Relaxed point defects in V5Si3 (I4/mcm)

Each is one defect in a periodic cell, named by the atoms that it adds and removes. Nearby atoms may have rearranged, and its site needn't be the most stable one. Unless it was free, the lattice is the bulk crystal's, which may come from another functional.

One interstitial N atom (NSi6V10), relaxed in r2SCAN with the lattice free:
17
Lattice="0.0538 -0.0538 -4.6843 -4.6852 4.6852 -6.9229 4.6148 4.7763 7.0265" pbc="T T T"
V -2.587 3.888 -6.953
V -2.634 5.349 -4.657
V -0.713 7.27 -4.657
Si -1.562 3.099 -4.628
V -0.005 4.642 -3.462
Si -1.557 6.194 -2.461
V -0.773 2.074 -2.303
V 0.695 7.278 -2.269
Si 1.479 3.157 -2.11
V -0.073 4.709 -1.109
V 0.635 2.081 0.086
V 2.556 4.002 0.086
Si 1.484 6.252 0.056
N 2.304 2.333 1.176
V 2.509 5.463 2.382
Si 4.602 4.685 3.518
Si 4.62 4.757 5.86

One V vacancy (Si18V29), relaxed in r2SCAN:
47
Lattice="0 9.3506 0 -9.3506 0 0 4.6753 -4.6753 7.0453" pbc="T T T"
V -2.121 0.675 0
Si -6.196 1.506 0
V -3.911 2.587 0
Si -1.416 3.068 0
V -6.743 3.983 0
V -2.562 5.326 0
Si -7.797 6.213 0
V -5.38 6.769 0
V -0.667 7.301 0
Si -3.1 7.762 0
V -7.239 8.613 0
V -4.638 -0.02 1.175
Si 0.033 0.097 1.164
Si -4.665 4.674 1.167
V -0.008 4.718 1.188
Si -6.236 -1.54 2.342
V -2.081 -0.687 2.343
V -7.236 0.718 2.334
V -5.393 2.579 2.292
V -2.55 3.976 2.332
V -6.768 5.37 2.34
Si -1.565 6.246 2.349
V -3.992 6.777 2.338
V 0.683 7.266 2.33
Si -3.122 1.556 2.368
V -0.698 2.118 2.405
Si 1.541 3.138 2.428
V -4.685 0.02 3.507
Si 0.014 -0.012 3.526
Si -4.662 4.663 3.519
V -0.01 4.695 3.538
V -5.373 -2.558 4.64
Si -3.134 -1.537 4.617
V 2.125 -0.699 4.713
V -2.092 0.695 4.706
Si 3.11 1.571 4.696
V 0.683 2.102 4.708
V -3.993 2.591 4.715
Si -1.56 3.135 4.703
V 2.595 3.988 4.702
V -2.56 5.393 4.712
Si 1.554 6.232 4.677
V -0.717 -2.096 4.754
V -4.684 0.043 5.857
Si 0.01 -0.001 5.879
V 0.037 4.655 5.87
Si -4.642 4.772 5.881

One Si vacancy (Si17V30), relaxed in r2SCAN:
47
Lattice="0 9.3506 0 -9.3506 0 0 4.6753 -4.6753 7.0453" pbc="T T T"
V -2.087 0.702 0.05
V -8.648 2.087 0.05
V -0.702 7.264 0.05
V -7.264 8.648 0.05
V -4.675 0 1.174
Si -4.675 4.675 1.174
V 0 4.675 1.174
V -2.087 -0.702 2.299
V -7.264 0.702 2.299
V -0.702 2.087 2.299
V 0.702 7.264 2.299
Si -6.221 -1.537 2.355
Si -3.13 1.537 2.355
V -5.38 2.582 2.353
Si 1.537 3.13 2.355
V -2.582 3.971 2.353
V -6.769 5.38 2.353
Si -1.537 6.221 2.355
V -3.971 6.769 2.353
Si 0 0 3.406
V -4.675 0 3.527
V 0 4.675 3.527
Si -4.675 4.675 3.558
V -5.371 -2.578 4.694
V -0.696 -2.097 4.699
Si -3.123 -1.552 4.697
V 2.097 -0.696 4.699
V -2.097 0.696 4.699
Si -6.228 1.552 4.697
V 0.696 2.097 4.699
V -3.979 2.578 4.694
Si -1.552 3.123 4.697
V 2.578 3.979 4.694
V -2.578 5.371 4.694
Si 1.552 6.228 4.697
Si 0 0 5.835
V -4.675 0 5.867
V 0 4.675 5.867
Si -4.675 4.675 5.988
Si -1.545 -3.139 7.039
V 0.704 -2.094 7.041
Si 3.139 -1.545 7.039
V -2.094 -0.704 7.041
V 2.094 0.704 7.041
Si -3.139 1.545 7.039
V -0.704 2.094 7.041
Si 1.545 3.139 7.039
